Relaxed surfaces of SiFe2Co3 (P-3m1)

Miller indices refer to the conventional cell with roughly a = 4.0 Å, c = 4.9 Å. A slab's termination, or an adsorbate's site, needn't be the most stable one. Unless it was free, the lattice is the bulk crystal's, which may come from another functional.

A (0001) slab (9 Co, 6 Fe and 3 Si atoms, net moment 31.7 μB), relaxed in r2SCAN with the first 6 atoms held:
18
Lattice="3.9779 0 0 -1.989 3.445 0 0 0 28.0103" pbc="T T F"
Fe 0 2.297 11.958
Co 0 0 12.795
Fe 1.989 1.148 13.632
Co 0 2.297 14.425
Si 0 0 15.239
Co 1.989 1.148 16.052
Fe 0 2.297 7.202
Co 0 0 8.022
Fe 1.989 1.148 8.654
Co 0 2.297 9.558
Si 0 0 10.384
Co 1.989 1.148 11.163
Fe 0 2.297 16.879
Co 0 0 17.657
Fe 1.989 1.148 18.527
Co 0 2.297 19.327
Si 0 0 20.056
Co 1.989 1.148 20.764

A (10-13) slab (42 Co, 28 Fe and 14 Si atoms, net moment 148.3 μB), relaxed in r2SCAN:
84
Lattice="3.9779 0 0 0 22.865 0 0 0 24.45" pbc="T T F"
Si 0 0.142 7.285
Co 0 12.922 7.408
Co 1.989 1.427 7.454
Fe 0 2.834 7.57
Fe 1.989 14.363 7.571
Co 1.989 4.154 7.956
Co 0 15.65 7.954
Fe 0 5.536 8.075
Fe 1.989 17.025 8.068
Co 1.989 6.914 8.395
Co 0 18.419 8.399
Si 0 8.246 8.533
Si 1.989 19.771 8.587
Co 1.989 9.62 8.794
Co 0 21.132 8.822
Fe 1.989 22.434 8.901
Fe 0 11.023 8.951
Co 1.989 12.469 9.183
Co 0 1.071 9.39
Fe 0 13.863 9.499
Fe 1.989 2.428 9.581
Co 0 3.817 9.813
Co 1.989 15.276 9.791
Si 1.989 5.204 10.041
Si 0 16.673 10.035
Co 0 6.567 10.29
Co 1.989 18.028 10.294
Fe 1.989 7.957 10.484
Fe 0 19.412 10.512
Co 0 9.352 10.733
Co 1.989 20.804 10.79
Fe 1.989 10.759 10.926
Fe 0 22.195 11.027
Co 0 12.127 11.197
Co 1.989 0.696 11.295
Si 1.989 13.506 11.448
Si 0 2.09 11.556
Co 0 14.901 11.708
Co 1.989 3.468 11.761
Fe 0 4.843 11.98
Fe 1.989 16.276 11.962
Co 1.989 6.249 12.225
Co 0 17.681 12.225
Fe 0 7.655 12.47
Fe 1.989 19.086 12.488
Co 1.989 9.03 12.69
Co 0 20.462 12.742
Si 0 10.408 12.894
Si 1.989 21.857 13.002
Co 1.989 11.802 13.155
Co 0 0.371 13.253
Fe 0 13.167 13.423
Fe 1.989 1.739 13.524
Co 0 3.146 13.717
Co 1.989 14.559 13.66
Fe 0 15.951 13.938
Fe 1.989 4.54 13.966
Co 0 5.931 14.16
Co 1.989 17.335 14.156
Si 1.989 7.294 14.409
Si 0 18.689 14.415
Co 0 8.681 14.637
Co 1.989 20.086 14.659
Fe 1.989 10.069 14.869
Fe 0 21.499 14.951
Co 0 11.426 15.06
Co 1.989 0.029 15.267
Fe 0 1.475 15.499
Fe 1.989 12.929 15.549
Co 0 14.23 15.628
Co 1.989 2.878 15.656
Si 0 4.252 15.917
Si 1.989 15.592 15.863
Co 1.989 5.583 16.055
Co 0 16.944 16.051
Fe 0 6.962 16.376
Fe 1.989 18.338 16.382
Co 1.989 8.344 16.494
Co 0 19.712 16.496
Fe 0 9.664 16.88
Fe 1.989 20.999 16.879
Co 1.989 11.071 16.996
Co 0 22.441 17.042
Si 0 12.356 17.165
